Relaxed structures: Immm Sr2PdO3(001) on Pmn21 Ag3PSe4(010)

4 cells of Sr2PdO3(001) on 1 of Ag3PSe4(010), with [100] along [001]; the film is strained by −0.2% and −3.1% in the plane and +0.9% along its normal. The learned potential PET-MAD placed the film on the substrate, for up to three pairs of terminations. DFT then relaxed up to 6 Å on each side of the interface, with the rest of the substrate held and the rest of the film rigid, and the same atoms of each slab alone.

The interface (24 Ag, 48 O, 8 P, 16 Pd, 32 Se and 32 Sr atoms), relaxed in r2SCAN+rVV10:
160
Lattice="6.8173 0 0 0 7.9721 0 0 0 67.2" pbc="T T F"
Se 3.828 1.784 7.177
Se 3.832 6.195 7.176
Se 0.912 7.962 8.166
P 3.138 0.003 8.32
Ag 6.082 2.116 8.322
Ag 6.08 5.837 8.309
Ag 3.67 3.989 8.681
Se 0.799 3.983 9.209
Se 4.055 0.003 10.38
Ag 6.797 0 10.65
Se 4.387 3.985 11.213
P 6.618 3.987 11.191
Ag 3.01 1.806 11.945
Ag 3.01 6.166 11.945
Se 0.468 2.17 12.272
Se 0.468 5.802 12.272
Se 3.877 1.816 14.481
Se 3.877 6.157 14.481
Ag 6.419 2.18 14.809
Ag 6.419 5.792 14.809
Se 0.975 0 15.557
P 3.195 0 15.601
Ag 3.405 3.986 15.926
Se 0.72 3.986 16.301
Se 4.129 0 17.618
Ag 6.814 0 17.993
P 6.604 3.986 18.319
Se 4.384 3.986 18.362
Ag 3.01 1.806 19.11
Ag 3.01 6.166 19.11
Se 0.468 2.17 19.438
Se 0.468 5.802 19.438
Se 3.877 1.816 21.647
Se 3.877 6.157 21.647
Ag 6.419 2.18 21.975
Ag 6.419 5.792 21.975
Se 0.975 0 22.723
P 3.195 0 22.767
Ag 3.405 3.986 23.092
Se 0.72 3.986 23.467
Se 4.129 0 24.784
Ag 6.814 0 25.159
Se 4.384 3.986 25.528
P 6.604 3.986 25.484
Ag 3.01 1.806 26.276
Ag 3.01 6.166 26.276
Se 0.468 2.17 26.604
Se 0.468 5.802 26.604
Se 3.877 1.816 28.813
Se 3.877 6.157 28.813
Ag 6.419 2.18 29.141
Ag 6.419 5.792 29.141
Se 0.979 0 29.8
P 3.214 0 29.904
Ag 3.421 3.986 30.418
Se 0.667 3.987 30.681
Se 4.175 0.001 31.911
Ag 0.186 0.007 32.276
P 6.511 3.99 32.731
Ag 2.642 1.879 32.803
Ag 2.645 6.094 32.81
Se 4.254 3.987 32.963
Se 0.319 2.112 33.833
Se 0.317 5.87 33.831
O 0.24 0 36.603
O 3.648 3.981 36.613
O 3.645 7.97 36.592
Sr 1.981 2.003 36.733
Sr 5.391 1.993 36.709
O 0.23 3.98 36.66
Sr 1.972 5.961 36.735
Sr 5.382 5.972 36.71
O 0.37 1.989 38.62
O 3.782 1.989 38.609
Pd 3.631 3.98 38.643
O 0.326 5.976 38.608
O 3.75 5.976 38.603
Pd 0.22 7.971 38.64
Pd 3.628 7.971 38.634
Pd 0.214 3.979 38.665
Sr 1.986 1.99 40.543
Sr 5.394 1.989 40.542
Sr 1.975 5.974 40.538
Sr 5.384 5.975 40.539
O 0.247 3.983 40.732
O 3.655 3.983 40.711
O 0.244 7.967 40.707
O 3.653 7.968 40.703
O 1.964 1.989 43.019
O 5.372 1.989 43.019
O 1.964 5.975 43.019
O 5.372 5.975 43.019
Sr 0.259 3.982 43.177
Sr 3.668 3.982 43.177
Sr 0.259 7.968 43.177
Sr 3.668 7.968 43.177
Pd 1.964 1.989 45.077
Pd 5.372 1.989 45.077
O 1.964 3.982 45.078
O 5.372 3.982 45.078
Pd 1.964 5.975 45.077
Pd 5.372 5.975 45.077
O 1.964 7.968 45.078
O 5.372 7.968 45.078
Sr 0.259 3.982 46.978
Sr 3.668 3.982 46.978
Sr 0.259 7.968 46.978
Sr 3.668 7.968 46.978
O 1.964 1.989 47.136
O 5.372 1.989 47.136
O 1.964 5.975 47.136
O 5.372 5.975 47.136
O 0.259 3.982 49.469
O 3.668 3.982 49.469
O 0.259 7.968 49.469
O 3.668 7.968 49.469
Sr 1.964 1.989 49.626
Sr 5.372 1.989 49.626
Sr 1.964 5.975 49.626
Sr 5.372 5.975 49.626
O 0.259 1.989 51.528
O 3.668 1.989 51.528
Pd 0.26 3.982 51.527
Pd 3.668 3.982 51.527
O 0.259 5.975 51.528
O 3.668 5.975 51.528
Pd 0.26 7.968 51.527
Pd 3.668 7.968 51.527
Sr 1.964 1.989 53.428
Sr 5.372 1.989 53.428
Sr 1.964 5.975 53.428
Sr 5.372 5.975 53.428
O 0.259 3.982 53.586
O 3.668 3.982 53.586
O 0.259 7.968 53.586
O 3.668 7.968 53.586
O 1.964 1.988 55.895
O 5.373 1.988 55.895
O 1.964 5.974 55.895
O 5.373 5.974 55.895
Sr 0.256 3.982 56.069
Sr 3.665 3.982 56.069
Sr 0.256 7.968 56.069
Sr 3.665 7.968 56.069
Pd 1.966 1.987 57.948
Pd 5.374 1.987 57.948
Pd 1.966 5.973 57.948
Pd 5.374 5.973 57.948
O 1.956 3.981 58.028
O 5.364 3.981 58.028
O 1.956 7.967 58.028
O 5.364 7.967 58.028
Sr 0.256 3.981 59.872
Sr 3.665 3.981 59.872
Sr 0.256 7.967 59.872
Sr 3.665 7.967 59.872
O 1.964 1.989 59.992
O 5.373 1.989 59.992
O 1.964 5.976 59.992
O 5.373 5.976 59.992

The strained slab of Immm Sr2PdO3(001) alone (48 O, 16 Pd and 32 Sr atoms), relaxed in r2SCAN+rVV10:
96
Lattice="6.8173 0 0 0 7.9721 0 0 0 38.4" pbc="T T F"
O 0.254 3.981 7.505
O 3.663 3.981 7.505
O 0.254 7.971 7.505
O 3.662 7.971 7.505
Sr 1.995 1.99 7.657
Sr 5.404 1.989 7.657
Sr 1.991 5.976 7.656
Sr 5.399 5.976 7.656
O 0.374 1.99 9.515
O 3.783 1.99 9.516
O 0.347 5.976 9.503
O 3.756 5.976 9.504
Pd 0.232 3.981 9.551
Pd 3.64 3.981 9.551
Pd 0.231 7.97 9.552
Pd 3.639 7.971 9.552
Sr 1.986 5.976 11.449
Sr 5.395 5.976 11.449
Sr 1.992 1.99 11.452
Sr 5.401 1.99 11.452
O 0.255 3.984 11.615
O 3.663 3.984 11.615
O 0.254 7.968 11.615
O 3.663 7.968 11.615
O 1.976 1.99 13.925
O 5.385 1.99 13.925
O 1.976 5.976 13.925
O 5.385 5.976 13.925
Sr 0.272 3.983 14.082
Sr 3.681 3.983 14.082
Sr 0.272 7.969 14.082
Sr 3.681 7.969 14.082
Pd 1.976 1.99 15.983
Pd 5.385 1.99 15.983
O 1.976 3.983 15.983
O 5.385 3.983 15.983
Pd 1.976 5.976 15.983
Pd 5.385 5.976 15.983
O 1.976 7.969 15.983
O 5.385 7.969 15.983
Sr 0.272 3.983 17.884
Sr 3.68 3.983 17.884
Sr 0.272 7.969 17.884
Sr 3.68 7.969 17.884
O 1.976 1.99 18.041
O 5.385 1.99 18.041
O 1.976 5.976 18.041
O 5.385 5.976 18.041
O 0.272 3.983 20.374
O 3.68 3.983 20.374
O 0.272 7.969 20.374
O 3.68 7.969 20.374
Sr 1.976 1.99 20.532
Sr 5.385 1.99 20.532
Sr 1.976 5.976 20.532
Sr 5.385 5.976 20.532
O 0.272 1.99 22.433
O 3.68 1.99 22.433
Pd 0.272 3.983 22.433
Pd 3.681 3.983 22.433
O 0.272 5.976 22.433
O 3.68 5.976 22.433
Pd 0.272 7.969 22.433
Pd 3.681 7.969 22.433
Sr 1.976 1.99 24.334
Sr 5.385 1.99 24.334
Sr 1.976 5.976 24.334
Sr 5.385 5.976 24.334
O 0.272 3.983 24.491
O 3.68 3.983 24.491
O 0.272 7.969 24.491
O 3.68 7.969 24.491
O 1.977 1.989 26.8
O 5.385 1.989 26.8
O 1.977 5.975 26.8
O 5.385 5.975 26.8
Sr 0.269 3.982 26.975
Sr 3.677 3.982 26.975
Sr 0.269 7.968 26.975
Sr 3.677 7.968 26.975
Pd 1.978 1.988 28.854
Pd 5.387 1.988 28.854
O 1.968 3.982 28.933
O 5.377 3.982 28.933
Pd 1.978 5.974 28.854
Pd 5.387 5.974 28.854
O 1.968 7.968 28.933
O 5.377 7.968 28.933
Sr 0.268 3.981 30.777
Sr 3.677 3.981 30.777
Sr 0.268 7.968 30.777
Sr 3.677 7.968 30.777
O 1.977 1.99 30.898
O 5.386 1.99 30.898
O 1.977 5.976 30.898
O 5.386 5.976 30.898
